Relaxed structures from a DFT study of the aqueous cleavage of the Si-Ge bond of SiH2(OH)-Ge(SiH3)3 (a cluster model of SiGe) by HF2⁻; 3 further explicit waters

They can include metastable forms and fragments. Learned potentials proposed many of the starting structures.

The reactants' complex (2 F, 1 Ge, 19 H, 4 O and 4 Si atoms, charge -1, singlet), relaxed in B3LYP-D4 in a continuum of water:
30
pbc="F F F"
O -1.943 -0.017 -1.187
Si -2.057 0.153 0.46
Ge -0.002 -0.397 1.561
Si -0.011 -2.726 2.097
Si 1.922 0.017 0.205
Si 0.187 0.898 3.561
F 1.457 0.963 -3.734
F 1.005 -1.271 -3.897
O -0.068 3.663 -0.088
O -0.532 2.115 -2.315
O -0.727 -2.169 -2.132
H -1.499 -0.844 -1.544
H -2.426 1.568 0.702
H -3.138 -0.713 1.007
H -0.098 -3.525 0.845
H -1.178 -3.067 2.952
H 1.231 -3.116 2.815
H 3.142 -0.337 0.978
H 1.888 -0.818 -1.021
H 2.014 1.446 -0.185
H -0.998 0.698 4.435
H 0.28 2.342 3.217
H 1.405 0.516 4.323
H 1.241 -0.136 -3.815
H -0.182 3.076 -0.875
H 0.186 3.067 0.631
H -1.048 1.346 -1.987
H 0.222 1.72 -2.811
H -0.23 -2.601 -1.42
H -0.042 -1.853 -2.777

The products' complex (2 F, 1 Ge, 19 H, 4 O and 4 Si atoms, charge -1, singlet), relaxed in B3LYP-D4 in a continuum of water:
30
pbc="F F F"
O 1.89 -0.644 1.482
Si 2.831 0.723 1.141
Ge -1.341 0.712 0.019
Si -2.966 1.195 -1.667
Si -2.006 -1.234 1.235
Si -1.126 2.567 1.509
F 2.624 1.319 2.772
F 3.05 0.109 -0.496
O -0.087 -2.107 -2.385
O 1.792 -0.085 -2.931
O 1.106 -2.755 -0.012
H 1.909 -3.261 -0.206
H 2.166 1.934 0.597
H 4.301 0.65 1.345
H -2.604 2.424 -2.421
H -3.066 0.066 -2.631
H -4.301 1.402 -1.048
H -3.323 -0.974 1.876
H -2.152 -2.406 0.334
H -1.027 -1.565 2.301
H -0.308 2.21 2.696
H -2.474 2.983 1.981
H -0.494 3.726 0.825
H -0.957 -1.727 -2.188
H 1.533 -0.66 2.381
H 0.296 -2.341 -1.503
H 2.212 0.014 -2.052
H 1.099 -0.767 -2.789
H 1.417 -1.971 0.51
H 0.009 0.464 -0.675

An intermediate (2 F, 1 Ge, 19 H, 4 O and 4 Si atoms, charge -1, singlet), relaxed in B3LYP-D4 in a continuum of water:
30
pbc="F F F"
O -0.359 1.72 -1.873
Si 0.304 0.021 -1.867
Ge -0.844 -0.606 0.167
Si -1.374 1.157 1.695
Si -2.966 -1.512 -0.481
Si 0.135 -2.338 1.495
F 1.034 -1.652 -1.929
F -2.631 2.334 -2.161
O 1.302 2.963 -0.039
O 3.231 -1.38 -0.382
O 2.657 0.863 1.149
H 0.108 2.285 -1.214
H -0.421 -0.277 -3.129
H 1.69 0.552 -1.87
H -0.179 1.579 2.476
H -1.917 2.357 1.005
H -2.399 0.701 2.674
H -2.787 -2.699 -1.363
H -3.767 -1.947 0.697
H -3.779 -0.517 -1.232
H -0.837 -2.823 2.515
H 1.337 -1.856 2.228
H 0.54 -3.509 0.672
H -1.618 2.052 -2.012
H 0.945 3.49 0.691
H 1.779 2.212 0.394
H 3.391 -2.182 0.138
H 2.461 -1.592 -0.959
H 2.835 0.052 0.614
H 2.129 0.552 1.9

An intermediate (2 F, 1 Ge, 19 H, 4 O and 4 Si atoms, charge -1, singlet), relaxed in B3LYP-D4 in a continuum of water:
30
pbc="F F F"
O 0.44 -0.254 2.583
Si 1.091 -1.742 2.692
Ge -0.612 -0.04 -1.441
Si -1.178 -2.369 -1.723
Si -0.504 0.437 -3.803
Si 1.756 -0.443 -1.207
F 0.735 -2.374 4.152
F -2.356 2.829 1.98
O -2.008 0.075 1.716
O -0.564 2.889 0.39
O 1.581 2.14 1.819
H 1.267 1.251 2.109
H 0.517 -2.685 1.715
H 2.557 -1.621 2.657
H -1.155 -3.115 -0.427
H -0.31 -3.168 -2.646
H -2.567 -2.548 -2.25
H 0.218 -0.56 -4.658
H -1.862 0.561 -4.419
H 0.169 1.744 -4.083
H 2.084 -1.233 0.02
H 2.436 -1.18 -2.32
H 2.535 0.827 -1.054
H -1.809 0.103 0.752
H -0.518 -0.134 2.283
H -2.262 0.997 1.927
H -1.579 2.887 1.289
H -0.713 2.099 -0.185
H 2.338 1.964 1.239
H 0.27 2.663 0.894
